Relaxed point defects in LiBa3SbO6 (R-3c)

Each is one defect in a periodic cell, named by the atoms that it adds and removes. Nearby atoms may have rearranged, and its site needn't be the most stable one. Unless it was free, the lattice is the bulk crystal's, which may come from another functional.

One O vacancy (Ba18Li6O35Sb6, charge +1, atomic moments summing to 0.6 μB), loosely relaxed in r2SCAN:
65
Lattice="5.1507 -8.9213 0 -5.1507 -8.9213 0 0 0 -11.5655" pbc="T T T"
Sb -5.149 -8.919 -11.557
O -0.933 -13.22 -10.842
O 1.617 -12.08 -10.808
O -0.652 -10.444 -10.844
Ba -3.323 -11.723 -10.653
Ba 1.538 -14.885 -10.584
Ba 1.807 -9.095 -10.585
Li -0.029 -5.932 -10.628
O -3.535 -8.81 -10.369
O -0.643 -1.479 -10.354
O 4.234 -7.613 -10.331
Sb 0.004 -11.911 -9.632
O 0.945 -7.292 -8.896
O -1.578 -6.084 -8.898
O 0.722 -4.499 -8.926
Li 0.135 -0.285 -8.761
Ba -1.51 -8.912 -8.697
Ba 3.315 -5.76 -8.73
Ba -1.8 -3.15 -8.692
O -1.618 -11.76 -8.457
O 0.632 -13.409 -8.415
O 0.93 -10.618 -8.416
Sb 0.04 -5.952 -7.713
O 4.189 -10.142 -7.073
O -3.598 -8.974 -7.075
Ba 1.554 -2.975 -6.758
Li -0.004 -11.956 -6.741
Ba 1.739 -8.806 -6.726
Ba -3.247 -6.056 -6.708
O 1.685 -5.819 -6.554
O -0.659 -7.389 -6.49
O -0.877 -4.62 -6.504
Sb -0.013 -17.809 -5.776
O 0.929 -13.184 -5.063
O -1.616 -12.047 -5.058
O 0.645 -10.408 -5.039
Ba -1.549 -14.844 -4.769
Ba 3.33 -11.712 -4.815
Ba -1.816 -9.07 -4.821
Li -0.043 -5.966 -4.773
O 0.666 -1.434 -4.65
O 3.503 -8.745 -4.585
O -4.209 -7.549 -4.589
Sb -0.014 -11.882 -3.851
O -0.937 -7.249 -3.131
O 1.592 -6.08 -3.141
O -0.7 -4.471 -3.128
Ba 1.798 -14.67 -2.853
Ba 1.513 -8.915 -2.872
Ba 1.786 -3.124 -2.901
Li 0.002 -17.822 -2.754
O -0.694 -13.355 -2.664
O 1.591 -11.734 -2.653
O -0.958 -10.572 -2.657
Sb -0.006 -5.933 -1.926
O 0.661 -16.37 -1.191
O -4.246 -10.211 -1.24
O 3.537 -9.055 -1.176
Ba -1.81 -8.753 -0.957
Ba 3.332 -6.113 -0.975
Ba -1.541 -2.974 -0.959
Li -0.033 -11.892 -0.948
O 0.675 -7.398 -0.725
O -1.599 -5.795 -0.711
O 0.932 -4.615 -0.742

One Ba vacancy (Ba17Li6O36Sb6, charge -2), loosely relaxed in r2SCAN:
65
Lattice="5.1507 -8.9213 0 -5.1507 -8.9213 0 0 0 -11.5655" pbc="T T T"
O 1.628 -12.137 -10.87
O -0.613 -10.556 -10.938
O -0.904 -13.273 -10.845
Ba 1.576 -14.958 -10.556
Ba -3.267 -11.634 -10.542
Ba 1.712 -9.066 -10.541
Li -0.022 -5.927 -10.504
O -3.633 -8.796 -10.386
O 4.15 -7.618 -10.393
O -0.689 -1.525 -10.425
Sb 0.035 -11.938 -9.642
O -1.517 -5.948 -8.95
O 1.039 -7.156 -8.897
O 0.753 -4.405 -8.887
Ba -1.779 -14.701 -8.664
Li -4.829 -8.917 -8.675
Ba -1.779 -3.143 -8.695
O 0.752 -13.435 -8.467
O 1.038 -10.686 -8.456
O -1.517 -11.896 -8.404
Sb 0.034 -5.901 -7.713
O 4.157 -10.224 -6.965
O -3.628 -9.042 -6.958
O -0.686 -16.316 -6.931
Li -0.02 -11.917 -6.853
Ba 1.711 -8.78 -6.816
Ba -3.265 -6.207 -6.815
Ba 1.573 -2.88 -6.798
O 1.628 -5.704 -6.484
O -0.904 -4.568 -6.51
O -0.609 -7.283 -6.415
Sb 5.092 -8.91 -5.774
O 0.906 -13.237 -5.053
O -1.634 -12.044 -5.051
O 0.658 -10.439 -5.07
Ba -1.794 -9.073 -4.948
Li 0.009 -5.915 -4.927
Ba -1.549 -14.863 -4.812
Ba 3.314 -11.731 -4.845
O 3.46 -8.748 -4.617
O 0.605 -1.464 -4.557
O -4.252 -7.629 -4.532
Sb -0.025 -11.894 -3.862
O -0.965 -7.295 -3.085
O 1.585 -6.103 -3.116
O -0.7 -4.494 -3.139
Ba 1.785 -14.719 -2.886
Li -5.012 -8.921 -2.891
Ba 1.497 -8.92 -2.892
Ba 1.786 -3.122 -2.899
O 1.584 -11.737 -2.673
O -0.966 -10.547 -2.7
O -0.699 -13.349 -2.649
Sb -0.022 -5.948 -1.925
O -4.243 -10.209 -1.252
O 0.612 -16.376 -1.225
O 3.47 -9.093 -1.182
Ba -1.549 -2.978 -0.971
Li 0.006 -11.921 -0.864
Ba 3.315 -6.111 -0.947
Ba -1.795 -8.766 -0.837
O 0.662 -7.401 -0.716
O -1.631 -5.796 -0.736
O 0.908 -4.603 -0.736
Sb 5.093 -8.931 -0.012

One Sb vacancy (Ba18Li6O36Sb5, charge -5), loosely relaxed in r2SCAN:
65
Lattice="5.1507 -8.9213 0 -5.1507 -8.9213 0 0 0 -11.5655" pbc="T T T"
O -0.959 -13.18 -10.894
O 1.598 -12.082 -10.887
O -0.633 -10.415 -10.888
Ba 1.424 -15.07 -10.634
Ba -3.464 -11.537 -10.632
Ba 2.043 -9.083 -10.638
Li 0.006 -5.954 -10.611
O -3.274 -8.673 -10.228
O 3.997 -7.415 -10.233
O -0.726 -1.747 -10.231
Li 5.15 -8.918 -10.056
Sb 0.001 -11.894 -9.716
O 0.906 -7.268 -8.839
O -1.597 -6.068 -8.835
O 0.693 -4.498 -8.829
Ba -1.833 -14.64 -8.645
Ba 3.299 -12.11 -8.644
Ba -1.466 -8.933 -8.644
O 0.621 -13.363 -8.466
O -1.58 -11.7 -8.465
O 0.959 -10.624 -8.462
Sb 0 -5.948 -7.639
O -0.689 -16.307 -6.89
Li 0.004 -11.899 -6.865
O 4.169 -10.287 -6.889
O -3.477 -9.092 -6.888
Ba 1.867 -8.781 -6.822
Ba -3.386 -6.151 -6.823
Ba 1.522 -2.911 -6.819
O -0.678 -7.405 -6.426
O 1.599 -5.813 -6.422
O -0.916 -4.637 -6.417
Sb 0 0 -5.784
O 0.92 -13.206 -5.152
O -1.596 -12.032 -5.15
O 0.68 -10.439 -5.144
Ba -1.523 -14.93 -4.746
Ba 3.391 -11.692 -4.748
Ba -1.868 -9.063 -4.749
O 3.475 -8.75 -4.683
O -4.169 -7.553 -4.682
Li -0.003 -5.945 -4.706
O 0.69 -1.536 -4.679
Sb 0 -11.896 -3.932
O -0.959 -7.219 -3.109
O 1.579 -6.141 -3.106
O -0.623 -4.479 -3.102
Ba 1.465 -8.907 -2.926
Ba -3.297 -5.734 -2.925
Ba 1.834 -3.203 -2.929
O -0.692 -13.346 -2.74
O 1.597 -11.774 -2.734
O -0.906 -10.575 -2.733
Sb -0.002 -5.949 -1.854
Li 0.001 -0.004 -1.476
O 0.726 -16.094 -1.338
O -3.996 -10.429 -1.338
O 3.273 -9.173 -1.343
Li -0.004 -11.887 -0.957
Ba -2.041 -8.761 -0.934
Ba 3.463 -6.304 -0.941
Ba -1.424 -2.775 -0.934
O 0.636 -7.428 -0.683
O -1.598 -5.764 -0.681
O 0.958 -4.663 -0.677

One Sb vacancy (Ba18Li6O36Sb5, charge -4, atomic moments summing to 0.9 μB), relaxed in r2SCAN:
65
Lattice="5.1507 -8.9213 0 -5.1507 -8.9213 0 0 0 -11.5655" pbc="T T T"
O -0.954 -13.179 -10.886
O 1.605 -12.078 -10.88
O -0.631 -10.414 -10.881
Ba 1.449 -15.025 -10.619
Ba -3.425 -11.581 -10.629
Ba 1.991 -9.069 -10.621
Li 0.004 -5.954 -10.607
O -3.275 -8.676 -10.26
O 4.017 -7.403 -10.263
O -0.73 -1.712 -10.275
Li 0.007 -17.822 -10.061
Sb 0.005 -11.892 -9.706
O 0.912 -7.258 -8.85
O -1.598 -6.071 -8.848
O 0.683 -4.487 -8.845
Ba -1.829 -14.64 -8.638
Ba 3.302 -12.105 -8.644
Ba -1.469 -8.932 -8.641
O 0.639 -13.358 -8.464
O -1.578 -11.709 -8.462
O 0.959 -10.616 -8.461
Sb -0.001 -5.944 -7.648
O -0.692 -16.311 -6.896
O 4.176 -10.286 -6.904
O -3.478 -9.085 -6.894
Li 0.007 -11.898 -6.847
Ba 1.863 -8.774 -6.81
Ba -3.382 -6.152 -6.81
Ba 1.524 -2.915 -6.808
O -0.673 -7.405 -6.439
O 1.597 -5.8 -6.435
O -0.927 -4.635 -6.433
Sb 0 -0.001 -5.784
O 0.927 -13.207 -5.136
O -1.596 -12.043 -5.137
O 0.674 -10.437 -5.13
Ba -1.524 -14.928 -4.76
Ba 3.384 -11.69 -4.764
Ba -1.863 -9.07 -4.76
O 3.477 -8.758 -4.676
O -4.175 -7.555 -4.67
Li -0.006 -5.945 -4.724
O 0.693 -1.533 -4.674
Sb 0 -11.898 -3.922
O -0.958 -7.228 -3.109
O 1.578 -6.134 -3.108
O -0.639 -4.485 -3.105
Ba 1.468 -8.91 -2.929
Ba -3.304 -5.741 -2.925
Ba 1.829 -3.204 -2.933
O -0.684 -13.355 -2.726
O 1.598 -11.771 -2.722
O -0.913 -10.583 -2.72
Sb -0.004 -5.952 -1.864
Li -0.002 -0.016 -1.476
O 0.73 -16.122 -1.301
O -4.017 -10.44 -1.305
O 3.278 -9.17 -1.304
Li -0.002 -11.887 -0.962
Ba -1.453 -2.829 -0.955
Ba -1.996 -8.769 -0.942
Ba 3.433 -6.26 -0.943
O 0.634 -7.43 -0.69
O -1.603 -5.767 -0.69
O 0.955 -4.665 -0.684

One interstitial O atom (Ba18Li6O37Sb6, charge -2), loosely relaxed in r2SCAN:
67
Lattice="5.1507 -8.9213 0 -5.1507 -8.9213 0 0 0 -11.5655" pbc="T T T"
O -0.753 -10.491 -10.977
O -1.007 -13.234 -10.897
O 1.555 -12.094 -10.89
Ba 1.788 -9.122 -10.668
Ba -3.38 -11.731 -10.616
Ba 1.534 -14.895 -10.532
Li 0.019 -5.893 -10.504
O -0.717 -1.459 -10.469
O -3.592 -8.788 -10.35
O 4.175 -7.626 -10.412
Sb -0.069 -11.912 -9.715
O 0.972 -7.321 -8.954
O 0.746 -4.557 -8.906
O -1.546 -6.103 -8.816
Ba -1.769 -14.746 -8.698
O 0.767 -10.478 -8.658
Li -5.085 -8.934 -8.673
Ba -1.495 -8.902 -8.687
Ba -1.734 -3.197 -8.734
O 0.564 -13.407 -8.552
O -1.697 -11.733 -8.556
Sb 0.133 -6.027 -7.661
O -0.647 -1.188 -7.152
O -0.482 -16.263 -6.999
O -3.346 -8.986 -6.925
Ba 1.906 -9.07 -6.83
Li 0.439 -11.886 -6.731
O 2.218 -11.906 -6.745
Ba -3.243 -5.791 -6.667
Ba 1.585 -2.971 -6.747
O 1.807 -5.882 -6.574
O -0.481 -7.518 -6.488
O -0.638 -4.752 -6.345
Sb -5.018 -8.839 -5.836
O -1.697 -12.053 -4.941
O 0.564 -10.386 -4.948
Ba -1.497 -14.883 -4.803
O 0.762 -13.313 -4.83
Ba 3.417 -11.667 -4.761
Ba -1.774 -9.042 -4.801
Li 0.071 -5.935 -4.833
O 3.603 -8.763 -4.68
O 0.743 -1.392 -4.596
O -4.182 -7.551 -4.534
Sb -0.073 -11.876 -3.776
O -0.978 -7.243 -3.08
O 1.557 -6.079 -3.146
Ba 1.535 -8.891 -2.961
O -0.722 -4.486 -3.026
Li 0.023 -0.042 -2.993
Ba 1.771 -3.134 -2.883
Ba 1.787 -14.667 -2.823
O 1.553 -11.692 -2.604
O -1.008 -10.548 -2.601
O -0.757 -13.293 -2.511
Sb -0.019 -5.955 -1.89
O 3.565 -9.049 -1.3
O 0.682 -16.328 -1.158
O -4.216 -10.197 -1.247
Li -0.125 -11.898 -0.961
Ba -1.837 -8.753 -0.961
Ba 3.313 -6.112 -0.965
Ba -1.59 -2.973 -0.962
O 0.685 -7.457 -0.771
O 0.936 -4.666 -0.688
O -1.584 -5.816 -0.627
Sb 5.133 -8.911 -0.04

One interstitial O atom (Ba18Li6O37Sb6, charge -1, atomic moments summing to 0.9 μB), loosely relaxed in r2SCAN:
67
Lattice="5.1507 -8.9213 0 -5.1507 -8.9213 0 0 0 -11.5655" pbc="T T T"
O -0.998 -13.168 -10.938
O 1.61 -12.101 -10.882
O -0.684 -10.442 -10.884
Ba 1.571 -14.914 -10.597
Ba -3.329 -11.728 -10.601
Ba 1.822 -9.105 -10.648
Li 0.045 -5.907 -10.552
O -3.541 -8.8 -10.358
O 4.225 -7.617 -10.409
O -0.675 -1.465 -10.4
Sb -0.004 -11.93 -9.705
O 0.958 -7.321 -8.91
O -1.558 -6.1 -8.859
O 0.729 -4.535 -8.922
Ba -1.492 -8.914 -8.674
Ba 3.356 -5.829 -8.712
Ba -1.745 -3.189 -8.696
Li 0.028 -0.048 -8.676
O 0.578 -13.507 -8.636
O 0.929 -10.552 -8.613
O -1.575 -11.75 -8.449
Sb 0.082 -5.994 -7.678
O 4.392 -10.19 -7.067
O -0.576 -16.328 -7.004
O -3.425 -9.031 -6.951
O 1.803 -11.891 -6.753
Ba 1.842 -8.959 -6.757
Li -0.035 -11.879 -6.729
Ba -3.312 -5.904 -6.739
Ba 1.572 -2.973 -6.747
O -0.574 -7.459 -6.488
O 1.724 -5.834 -6.541
O -0.76 -4.676 -6.431
Sb -5.069 -8.873 -5.818
O -1.575 -12.038 -5.043
O 0.927 -13.238 -4.876
O 0.576 -10.287 -4.865
Ba -1.491 -14.873 -4.819
Ba 3.402 -11.679 -4.804
Ba -1.795 -9.036 -4.782
Li 0.032 -5.901 -4.825
O 3.592 -8.768 -4.637
O -4.195 -7.548 -4.582
O 0.727 -1.412 -4.575
Sb -0.005 -11.858 -3.784
O -0.925 -7.249 -3.086
O 1.61 -6.066 -3.137
O -0.676 -4.478 -3.094
Ba -3.33 -12.059 -2.892
Li -5.105 -8.953 -2.947
Ba 1.571 -8.875 -2.901
Ba -3.328 -5.763 -2.847
O -0.685 -13.343 -2.604
O 1.611 -11.684 -2.612
O -0.998 -10.617 -2.557
Sb 0.018 -5.936 -1.908
O 0.71 -16.381 -1.198
O -4.19 -10.24 -1.212
O 3.589 -9.078 -1.249
Li -0.136 -11.897 -0.961
Ba -1.794 -8.753 -0.951
Ba 3.356 -6.112 -0.975
Ba -1.541 -2.972 -0.965
O 0.711 -7.407 -0.734
O -1.561 -5.788 -0.679
O 0.96 -4.627 -0.715
Sb -5.133 -8.93 -0.022

One interstitial Ba atom (Ba19Li6O36Sb6, charge +2), loosely relaxed in r2SCAN:
67
Lattice="5.1507 -8.9213 0 -5.1507 -8.9213 0 0 0 -11.5655" pbc="T T T"
Ba -2.954 -11.895 -11.15
O -0.824 -13.277 -10.853
O -0.609 -10.451 -10.915
O 1.626 -12.061 -10.772
Li -0.017 -6.05 -10.753
Ba 1.526 -14.843 -10.652
Ba 1.823 -9.099 -10.647
O -0.806 -1.453 -10.487
O -3.559 -8.797 -10.394
O 4.246 -7.575 -10.365
Sb -0.02 -11.882 -9.625
O 0.885 -7.189 -9.009
O -1.643 -6.025 -8.906
Ba -1.384 -8.827 -8.76
Li -0.255 -17.018 -8.7
Ba 3.233 -5.65 -8.691
O 0.675 -4.345 -8.731
Ba 0.885 -1.656 -8.679
Ba 3.132 -12.174 -8.572
O -1.774 -11.699 -8.634
O 0.595 -13.314 -8.354
O 0.849 -10.547 -8.419
Sb -0.031 -5.948 -7.722
O -0.714 -16.402 -7.006
O 4.229 -10.301 -6.896
O -3.524 -8.963 -6.911
Ba 1.802 -8.753 -6.726
Ba -3.345 -6.127 -6.689
Li 0.104 -11.915 -6.577
O -0.682 -7.462 -6.571
O 1.597 -5.942 -6.515
O -0.951 -4.715 -6.42
Ba 1.484 -3.403 -6.211
Sb 5.142 -8.924 -5.732
O 0.975 -13.217 -4.994
O -1.545 -12.111 -5.022
O 0.688 -10.484 -5.032
Ba -1.476 -14.939 -4.769
Ba -1.791 -9.139 -4.849
Li -0.107 -6.143 -4.839
Ba 3.305 -11.729 -4.741
O 3.528 -8.796 -4.587
O -4.269 -7.592 -4.553
O 0.696 -1.451 -4.54
Sb 0.01 -11.922 -3.786
O -0.931 -7.253 -3.227
O 1.613 -6.11 -3.184
O -0.643 -4.462 -3.12
Li -5.122 -8.967 -2.897
Ba 1.525 -8.944 -2.91
Ba -3.322 -5.799 -2.878
Ba 1.816 -3.159 -2.894
O -0.975 -10.597 -2.653
O -0.675 -13.387 -2.616
O 1.581 -11.748 -2.551
Sb 0.013 -5.981 -1.994
O 0.706 -16.376 -1.199
O -4.236 -10.239 -1.247
O 3.552 -9.017 -1.249
Ba -1.802 -8.718 -1.023
Ba 3.36 -6.199 -1.029
Li 0.212 -11.892 -0.934
Ba -1.511 -3.024 -0.939
O 0.659 -7.466 -0.795
O -1.572 -5.845 -0.751
O 0.956 -4.728 -0.757
Sb 5.141 -8.917 -0.063

One interstitial Sb atom (Ba18Li6O36Sb7, charge +5), loosely relaxed in r2SCAN:
67
Lattice="5.1507 -8.9213 0 -5.1507 -8.9213 0 0 0 -11.5655" pbc="T T T"
O -0.855 -13.267 -10.905
Ba -3.059 -11.868 -10.89
Ba 1.588 -14.737 -10.79
O 1.618 -12.053 -10.821
O -0.658 -10.467 -10.81
Li -0.036 -6.235 -10.795
Ba 1.726 -9.111 -10.62
O -0.82 -16.401 -10.403
O 4.19 -10.208 -10.183
O -3.828 -8.993 -9.919
Sb -0.003 -11.982 -9.627
O 0.888 -7.047 -9.071
Li 0.272 -16.445 -8.871
O -1.594 -6.059 -8.888
O 0.614 -3.027 -8.817
Ba -1.419 -9.115 -8.657
Ba 3.275 -5.721 -8.729
Sb 0.257 -1.191 -8.651
Ba 3.062 -12.325 -8.58
O 0.644 -13.56 -8.513
O -1.615 -11.874 -8.459
O 0.901 -10.686 -8.383
Sb -0.098 -6.172 -7.606
O -3.682 -9.429 -7.211
O -0.513 -16.495 -7.145
O 4.16 -10.262 -7.138
Ba 1.784 -8.845 -6.741
Li -0.006 -11.886 -6.589
O -0.729 -7.65 -6.558
Ba -3.331 -6.067 -6.646
O 1.601 -5.954 -6.626
O -0.853 -4.75 -6.484
Ba 1.63 -3.28 -6.466
Sb 0.001 -0.016 -5.76
O 1.005 -13.22 -5.049
O -1.513 -12.088 -5.004
O 0.718 -10.47 -5.01
Ba -1.486 -14.909 -4.82
Ba 3.339 -11.781 -4.759
Ba -1.76 -9.2 -4.759
O 3.54 -8.809 -4.692
O -4.142 -7.666 -4.69
Li -0.003 -5.963 -4.629
O 0.666 -1.488 -4.636
Sb 0.065 -11.943 -3.792
O -0.897 -7.309 -3.171
O 1.619 -6.099 -3.207
O -0.646 -4.516 -3.147
Ba -3.299 -12.113 -2.865
Ba 1.535 -8.952 -2.907
Ba -3.281 -5.824 -2.909
Li 0.046 -0.147 -2.876
O -0.627 -13.456 -2.692
O 1.66 -11.807 -2.596
O -0.904 -10.642 -2.596
Sb 0.035 -5.993 -1.968
O 3.526 -9.06 -1.178
O -4.317 -7.547 -1.135
O -4.287 -10.269 -1.032
Ba -1.743 -8.782 -0.999
Ba 3.354 -6.137 -1.035
Li 0.133 -11.883 -0.936
Ba -1.485 -3.039 -0.929
O 0.673 -7.467 -0.763
O -1.544 -5.849 -0.75
O 0.98 -4.714 -0.755
Sb 5.072 -8.869 -0.032

One interstitial Sb atom (Ba18Li6O36Sb7, charge +3), relaxed in r2SCAN:
67
Lattice="5.1507 -8.9213 0 -5.1507 -8.9213 0 0 0 -11.5655" pbc="T T T"
Sb 5.082 -8.886 -11.558
O -0.862 -13.268 -10.866
O 1.605 -12.044 -10.852
Ba -3.154 -12.009 -10.774
O -0.71 -10.469 -10.789
Ba 1.576 -14.788 -10.699
Li -0.009 -6.058 -10.692
Ba 1.765 -9.128 -10.631
O 4.126 -7.546 -10.418
O -0.749 -1.395 -10.221
O -3.867 -8.692 -9.903
Sb 0.005 -11.946 -9.615
O 0.889 -7.333 -8.94
O -1.643 -6.16 -8.915
O 0.681 -4.554 -8.923
Li -0.091 -16.62 -8.791
Ba 3.206 -12.28 -8.675
Ba -1.356 -8.957 -8.657
Ba 3.213 -5.695 -8.696
Sb 0.63 -1.255 -8.649
O 0.697 -13.458 -8.474
O -1.596 -11.844 -8.416
O 0.946 -10.653 -8.408
Sb -0.024 -6.007 -7.739
O 4.299 -10.123 -7.261
O -3.611 -9.048 -7.11
O -0.629 -16.322 -6.992
Ba 1.784 -8.776 -6.756
Li 0.05 -11.894 -6.664
Ba -3.29 -6.089 -6.679
O -0.694 -7.456 -6.511
O 1.592 -5.928 -6.521
O -0.91 -4.663 -6.531
Ba 1.634 -3.302 -6.539
Sb -0.003 -17.796 -5.768
O 0.68 -10.466 -5.052
O 0.97 -13.225 -5.026
O -1.567 -12.096 -4.979
Li 0.029 -6.096 -4.863
Ba -1.502 -14.881 -4.797
Ba 3.344 -11.772 -4.823
Ba -1.772 -9.148 -4.829
O 3.528 -8.849 -4.681
O 0.674 -1.501 -4.735
O -4.222 -7.656 -4.545
Sb 0.042 -11.919 -3.807
O -0.938 -7.313 -3.161
O 1.603 -6.132 -3.203
O -0.673 -4.49 -3.14
Li 0.019 -17.754 -2.885
Ba -3.335 -12.046 -2.878
Ba 1.527 -8.959 -2.913
Ba -3.292 -5.789 -2.892
O -0.628 -13.382 -2.615
O 1.659 -11.764 -2.634
O -0.911 -10.586 -2.636
Sb 0.013 -5.991 -1.992
O 3.586 -9.109 -1.228
O 0.768 -16.439 -1.12
Ba -1.757 -8.781 -0.964
Ba 3.339 -6.141 -1.036
Ba -1.497 -3.023 -0.957
Li 0.091 -11.973 -0.935
O -4.168 -10.253 -0.947
O 0.681 -7.455 -0.775
O 0.974 -4.699 -0.814
O -1.559 -5.824 -0.745

One interstitial Sb atom (Ba18Li6O36Sb7, charge +4, atomic moments summing to 0.8 μB), loosely relaxed in r2SCAN:
67
Lattice="5.1507 -8.9213 0 -5.1507 -8.9213 0 0 0 -11.5655" pbc="T T T"
O -0.876 -13.27 -10.896
Ba -3.103 -11.841 -10.877
Ba 1.593 -14.784 -10.785
O 1.619 -12.085 -10.833
O -0.649 -10.476 -10.808
Li -0.033 -6.253 -10.781
Ba 1.769 -9.128 -10.635
O 4.247 -10.317 -10.399
O 4.298 -7.522 -10.42
O -3.728 -8.951 -10.112
Sb 0.007 -11.991 -9.636
O 0.902 -7.069 -9.06
Li 0.202 -16.482 -8.872
O -1.567 -6.049 -8.898
O 0.611 -2.901 -8.778
Ba -1.462 -9.135 -8.652
Ba 3.27 -5.719 -8.719
Sb 0.159 -1.056 -8.658
Ba 3.107 -12.319 -8.59
O 0.661 -13.568 -8.522
O -1.588 -11.881 -8.441
O 0.925 -10.692 -8.401
Sb -0.085 -6.176 -7.604
O -0.547 -16.455 -7.081
O -3.641 -9.378 -7.095
O 4.165 -10.338 -6.956
Ba 1.82 -8.863 -6.743
Ba -3.34 -6.091 -6.651
Li -0.014 -11.88 -6.604
O -0.704 -7.665 -6.562
O 1.603 -5.937 -6.624
O -0.867 -4.775 -6.473
Ba 1.585 -3.242 -6.441
Sb 0.001 -0.022 -5.724
O 1.001 -13.227 -5.053
O -1.52 -12.082 -5.011
O 0.711 -10.473 -5.023
Ba -1.5 -14.899 -4.813
Ba -1.786 -9.196 -4.751
Ba 3.34 -11.785 -4.75
O -4.157 -7.646 -4.652
O 3.535 -8.775 -4.648
Li -0.008 -5.96 -4.621
O 0.661 -1.47 -4.551
Sb 0.056 -11.944 -3.803
O -0.901 -7.31 -3.162
O 1.612 -6.115 -3.194
O -0.644 -4.528 -3.138
Ba -3.295 -12.116 -2.87
Ba 1.536 -8.951 -2.906
Ba -3.288 -5.828 -2.904
Li 0.043 -0.129 -2.877
O -0.624 -13.451 -2.688
O 1.647 -11.802 -2.603
O -0.901 -10.642 -2.6
Sb 0.034 -6.001 -1.953
O 3.555 -9.038 -1.247
O -4.339 -7.52 -1.174
O -4.248 -10.261 -1.137
Ba -1.76 -8.786 -0.985
Ba 3.356 -6.142 -1.034
Li 0.117 -11.894 -0.941
Ba -1.489 -3.041 -0.95
O 0.673 -7.475 -0.748
O -1.545 -5.857 -0.738
O 0.977 -4.72 -0.741
Sb 5.105 -8.892 -0.076

One interstitial Sb atom (Ba18Li6O36Sb7, charge +2, atomic moments summing to 0.7 μB), loosely relaxed in r2SCAN:
67
Lattice="5.1507 -8.9213 0 -5.1507 -8.9213 0 0 0 -11.5655" pbc="T T T"
O -0.922 -13.244 -10.88
O 1.602 -12.079 -10.862
Ba 1.594 -14.814 -10.755
O -0.675 -10.467 -10.769
Ba -3.224 -11.904 -10.727
Li 0.023 -6.034 -10.664
Ba 1.795 -9.15 -10.625
O 4.217 -7.545 -10.447
O -0.774 -1.456 -10.403
O -3.652 -8.742 -10.243
Sb 0.008 -11.982 -9.627
O 0.893 -7.376 -8.913
O -1.651 -6.195 -8.892
O 0.665 -4.599 -8.938
Li 0.017 -16.472 -8.838
Ba 3.184 -5.718 -8.715
Ba -1.913 -3.387 -8.695
Ba -1.412 -9.006 -8.635
Sb 0.41 -1.026 -8.629
O 0.682 -13.555 -8.539
O -1.578 -11.875 -8.397
O 0.966 -10.726 -8.389
Sb -0.023 -6.041 -7.719
O -0.634 -16.38 -6.99
O 4.261 -10.301 -6.966
O -3.557 -9.09 -6.938
Li 0.005 -11.865 -6.671
Ba 1.808 -8.809 -6.748
Ba -3.297 -6.104 -6.66
Ba 1.578 -3.214 -6.571
O -0.673 -7.486 -6.492
O 1.595 -5.901 -6.519
O -0.924 -4.695 -6.523
Sb -0.007 -17.811 -5.692
O 0.954 -13.2 -5.063
O -1.581 -12.064 -5
O 0.663 -10.441 -5.044
Ba -1.512 -14.865 -4.813
Ba 3.346 -11.778 -4.809
Ba -1.787 -9.129 -4.776
Li 0.053 -6.065 -4.831
O 3.517 -8.786 -4.611
O 0.666 -1.454 -4.562
O -4.234 -7.598 -4.539
Sb 0.032 -11.91 -3.823
O 1.605 -6.133 -3.189
O -0.929 -7.3 -3.128
O -0.655 -4.498 -3.136
Li 0.012 -17.802 -2.89
Ba -3.317 -12.065 -2.868
Ba 1.522 -8.943 -2.902
Ba -3.293 -5.779 -2.905
O -0.624 -13.386 -2.645
O 1.648 -11.764 -2.649
O -0.901 -10.602 -2.61
Sb 0.027 -5.981 -1.964
O 3.578 -9.071 -1.259
O 0.752 -16.419 -1.227
O -4.184 -10.265 -1.099
Li 0.043 -11.949 -0.961
Ba 3.348 -6.126 -1.039
Ba -1.503 -3.007 -0.989
Ba -1.758 -8.782 -0.941
O 0.985 -4.684 -0.781
O 0.693 -7.441 -0.74
O -1.546 -5.804 -0.735
Sb 5.132 -8.893 -0.072

O in place of one Li atom (Ba18Li5O37Sb6, charge +1), loosely relaxed in r2SCAN:
66
Lattice="5.1507 -8.9213 0 -5.1507 -8.9213 0 0 0 -11.5655" pbc="T T T"
O -0.63 -10.427 -10.851
O -0.927 -13.216 -10.839
O 1.62 -12.068 -10.807
Ba 1.547 -14.864 -10.556
Ba -3.341 -11.727 -10.645
Ba 1.78 -9.105 -10.561
Li -0.026 -6.027 -10.605
O -3.451 -8.851 -10.539
O -0.648 -1.569 -10.532
O 4.311 -7.679 -9.882
Sb 0.001 -11.892 -9.636
O 0.947 -7.219 -8.949
O -1.59 -6.086 -8.934
O 0.676 -4.441 -8.862
O 0.038 -16.739 -8.664
Ba -1.936 -14.484 -8.665
Ba -1.634 -8.939 -8.68
Ba -1.757 -3.09 -8.683
O -1.651 -11.72 -8.484
O 0.622 -13.344 -8.394
O 0.905 -10.59 -8.417
Sb -0.01 -5.959 -7.713
O -0.711 -16.484 -7.374
O 4.223 -10.362 -6.853
Li 0.062 -11.909 -6.754
O -3.484 -9.122 -6.834
Ba 1.762 -8.793 -6.786
Ba -3.326 -6.115 -6.775
Ba 1.518 -2.977 -6.714
O -0.676 -7.456 -6.559
O 1.593 -5.817 -6.492
O -0.964 -4.681 -6.501
Sb 0.025 -0.118 -5.771
O -1.598 -12.058 -5.061
O 0.934 -13.245 -5.049
O 0.691 -10.454 -5.034
Ba -1.531 -14.866 -4.821
Ba 3.312 -11.812 -4.809
Ba -1.746 -9.101 -4.811
Li -0.009 -5.934 -4.823
O 3.507 -8.679 -4.748
O -4.321 -7.571 -4.682
O 0.634 -1.459 -4.46
Sb 0.002 -11.927 -3.851
O -0.649 -4.531 -3.161
O -0.892 -7.292 -3.145
O 1.654 -6.125 -3.1
Li -4.983 -9.09 -2.968
Ba 1.573 -8.926 -2.895
Ba -3.364 -5.834 -2.881
Ba 1.828 -3.189 -2.897
O -0.685 -13.421 -2.682
O 1.594 -11.791 -2.634
O -0.918 -10.628 -2.636
Sb 0.013 -5.97 -1.934
O -4.256 -10.188 -1.385
O 0.594 -16.298 -1.052
Li 0.022 -11.868 -0.965
O 3.499 -8.91 -1.018
Ba -1.742 -8.781 -0.991
Ba -1.554 -3.042 -0.984
Ba 3.327 -6.097 -0.947
O -1.61 -5.821 -0.753
O 0.676 -7.43 -0.72
O 0.923 -4.64 -0.733
Sb -5.08 -9.012 -0.041
